Relaxed structures from a DFT study of cyclo[C(CH3)CH2CH2CH2CH] adsorbed on Pt(111)

They can include metastable forms and reference structures, such as a clean host or a free molecule. Learned potentials proposed many of the starting structures, and made any amorphous part.

A slab (C6H10Pt76), relaxed in rev-vdW-DF2 with the first 38 atoms held:
92
Lattice="12.1874 0 0 -6.0937 10.5546 0 0 0 25" pbc="T T F"
Pt 0 0 6
Pt 4.811 0.555 6
Pt 9.622 1.111 6
Pt 2.245 1.667 6
Pt 7.056 2.222 6
Pt -0.321 2.777 6
Pt 4.49 3.333 6
Pt 9.301 3.889 6
Pt 1.924 4.444 6
Pt 6.735 5 6
Pt -0.641 5.555 6
Pt 4.169 6.111 6
Pt -3.207 6.666 6
Pt 1.604 7.222 6
Pt 6.414 7.777 6
Pt -0.962 8.333 6
Pt 3.849 8.888 6
Pt -3.528 9.444 6
Pt 1.283 9.999 6
Pt 3.207 0.37 8.283
Pt 8.018 0.926 8.283
Pt 0.641 1.481 8.283
Pt 5.452 2.037 8.283
Pt 10.263 2.592 8.283
Pt 2.886 3.148 8.283
Pt 7.697 3.703 8.283
Pt 0.321 4.259 8.283
Pt 5.132 4.814 8.283
Pt -2.245 5.37 8.283
Pt 2.566 5.925 8.283
Pt 7.377 6.481 8.283
Pt 0 7.036 8.283
Pt 4.811 7.592 8.283
Pt -2.566 8.147 8.283
Pt 2.245 8.703 8.283
Pt -5.132 9.258 8.283
Pt -0.321 9.814 8.283
Pt 4.49 10.369 8.283
Pt 6.4 0.743 10.541
Pt 8.661 2.405 10.539
Pt 6.094 3.51 10.533
Pt 3.532 4.624 10.529
Pt 8.356 5.173 10.538
Pt 0.96 5.737 10.53
Pt 5.781 6.29 10.533
Pt -1.598 6.839 10.538
Pt 3.209 7.405 10.535
Pt -4.161 7.96 10.538
Pt 0.641 8.519 10.538
Pt 5.461 9.076 10.528
Pt -1.924 9.628 10.54
Pt 2.889 10.187 10.536
Pt 1.615 0.201 10.573
Pt 11.236 1.31 10.568
Pt 3.81 1.846 10.591
Pt 1.283 2.947 10.575
Pt -1.254 4.039 10.591
Pt 4.807 0.561 12.845
Pt 9.618 1.117 12.827
Pt 7.065 2.225 12.834
Pt 4.513 3.336 12.817
Pt 9.315 3.888 12.841
Pt 1.94 4.483 12.791
Pt 6.748 5.002 12.829
Pt -0.636 5.568 12.835
Pt 4.184 6.117 12.825
Pt -3.196 6.661 12.835
Pt 1.607 7.237 12.829
Pt 6.426 7.761 12.824
Pt -0.958 8.342 12.834
Pt 3.841 8.887 12.824
Pt -3.515 9.44 12.832
Pt 1.284 10.006 12.831
Pt 6.087 10.517 12.802
Pt -0.283 2.773 13.036
Pt 2.232 1.693 13.075
H 5.933 10.326 14.943
C 1.712 2.023 15.131
C 0.311 2.603 15.065
H 2.761 3.944 15.254
H 0.272 3.664 15.353
H 10.546 1.655 15.545
H -3.855 10.441 15.473
H 3.766 2.531 15.687
C 2.751 2.954 15.739
C 0.106 0.329 15.88
C 1.593 0.679 15.881
C -0.596 1.686 15.888
H 5.901 10.222 16.706
H 2.501 3.107 16.807
H 1.931 0.857 16.92
H -0.61 2.089 16.921

A slab (C6H10Pt76), relaxed in rev-vdW-DF2 with the first 38 atoms held:
92
Lattice="12.1874 0 0 -6.0937 10.5546 0 0 0 25" pbc="T T F"
Pt 0 0 6
Pt 4.811 0.555 6
Pt 9.622 1.111 6
Pt 2.245 1.667 6
Pt 7.056 2.222 6
Pt -0.321 2.777 6
Pt 4.49 3.333 6
Pt 9.301 3.889 6
Pt 1.924 4.444 6
Pt 6.735 5 6
Pt -0.641 5.555 6
Pt 4.169 6.111 6
Pt -3.207 6.666 6
Pt 1.604 7.222 6
Pt 6.414 7.777 6
Pt -0.962 8.333 6
Pt 3.849 8.888 6
Pt -3.528 9.444 6
Pt 1.283 9.999 6
Pt 3.207 0.37 8.283
Pt 8.018 0.926 8.283
Pt 0.641 1.481 8.283
Pt 5.452 2.037 8.283
Pt 10.263 2.592 8.283
Pt 2.886 3.148 8.283
Pt 7.697 3.703 8.283
Pt 0.321 4.259 8.283
Pt 5.132 4.814 8.283
Pt -2.245 5.37 8.283
Pt 2.566 5.925 8.283
Pt 7.377 6.481 8.283
Pt 0 7.036 8.283
Pt 4.811 7.592 8.283
Pt -2.566 8.147 8.283
Pt 2.245 8.703 8.283
Pt -5.132 9.258 8.283
Pt -0.321 9.814 8.283
Pt 4.49 10.369 8.283
Pt 1.612 0.182 10.541
Pt 11.223 1.296 10.536
Pt 1.287 2.956 10.535
Pt -1.293 4.066 10.539
Pt 3.532 4.623 10.527
Pt 8.341 5.185 10.543
Pt 0.959 5.734 10.536
Pt 5.78 6.292 10.537
Pt -1.603 6.856 10.536
Pt 3.211 7.403 10.539
Pt -4.154 7.971 10.542
Pt 0.643 8.514 10.531
Pt 5.46 9.071 10.54
Pt 2.892 10.184 10.53
Pt 6.411 0.748 10.575
Pt 3.867 1.835 10.571
Pt 8.627 2.4 10.588
Pt 6.106 3.507 10.563
Pt -1.9 9.663 10.589
Pt 0.016 0.009 12.833
Pt 9.637 1.115 12.831
Pt 2.247 1.676 12.824
Pt -0.322 2.789 12.831
Pt 4.475 3.373 12.802
Pt 9.304 3.898 12.841
Pt 1.925 4.454 12.827
Pt 6.743 5.017 12.835
Pt -0.636 5.559 12.831
Pt 4.18 6.127 12.831
Pt -3.201 6.676 12.836
Pt 1.612 7.217 12.828
Pt 6.427 7.79 12.832
Pt -0.961 8.33 12.827
Pt 3.866 8.892 12.828
Pt -3.51 9.461 12.844
Pt 1.309 9.981 12.798
Pt 7.046 2.223 13.008
Pt 4.85 0.568 13.063
C 6.531 1.942 15.025
C 5.366 0.962 15.091
H 0.346 9.598 15.107
H 8.441 0.88 15.266
H 6.226 2.96 15.316
H 3.843 2.509 15.376
H 3.271 0.848 15.709
C 4.132 1.527 15.784
C -0.172 10.277 15.814
C 7.671 1.375 15.885
H -0.963 9.69 16.303
H 8.183 2.168 16.449
C 6.975 0.317 16.763
H 4.362 1.665 16.859
H 1.577 10.114 17.151
H 6.484 0.797 17.627
